Relaxed crystal structures

Y4RuTe (Pnma), relaxed in r2SCAN:
{"group": "Pnma", "cell": {"a": 8.103, "b": 4.059, "c": 19.491}, "sites": [["Y", "4c", 0.0019, 0.25, 0.0676], ["Y", "4c", 0.3577, 0.25, 0.9539], ["Y", "4c", 0.3618, 0.25, 0.1427], ["Y", "4c", 0.4534, 0.25, 0.7144], ["Ru", "4c", 0.2446, 0.25, 0.5496], ["Te", "4c", 0.2434, 0.25, 0.3081]]}

Ba3TeS2 (Pnma), relaxed in r2SCAN:
{"group": "Pnma", "cell": {"a": 9.416, "b": 4.686, "c": 19.919}, "sites": [["Ba", "4c", 0.1227, 0.25, 0.2541], ["Ba", "4c", 0.1427, 0.25, 0.9093], ["Ba", "4c", 0.6096, 0.25, 0.9156], ["Te", "4c", 0.1248, 0.25, 0.0828], ["S", "4c", 0.6221, 0.25, 0.0842], ["S", "4c", 0.6258, 0.25, 0.7518]]}

Ba2MgTeS2 (Pnma), relaxed in r2SCAN:
{"group": "Pnma", "cell": {"a": 9.13, "b": 4.586, "c": 17.805}, "sites": [["Ba", "4c", 0.4216, 0.25, 0.7127], ["Ba", "4c", 0.2849, 0.25, 0.4569], ["Mg", "4c", 0.3605, 0.25, 0.137], ["Te", "4c", 0.9896, 0.25, 0.5963], ["S", "4c", 0.3185, 0.25, 0.2711], ["S", "4c", 0.1247, 0.25, 0.0738]]}

LiBaLaTeS2 (Pnma), relaxed in r2SCAN:
{"group": "Pnma", "cell": {"a": 12.054, "b": 4.523, "c": 12.099}, "sites": [["Ba", "4c", 0.1663, 0.25, 0.5098], ["La", "4c", 0.5089, 0.25, 0.6668], ["Li", "4c", 0.2524, 0.25, 0.2001], ["Te", "4c", 0.2773, 0.25, 0.8047], ["S", "4c", 0.1069, 0.25, 0.06], ["S", "4c", 0.449, 0.25, 0.1583]]}
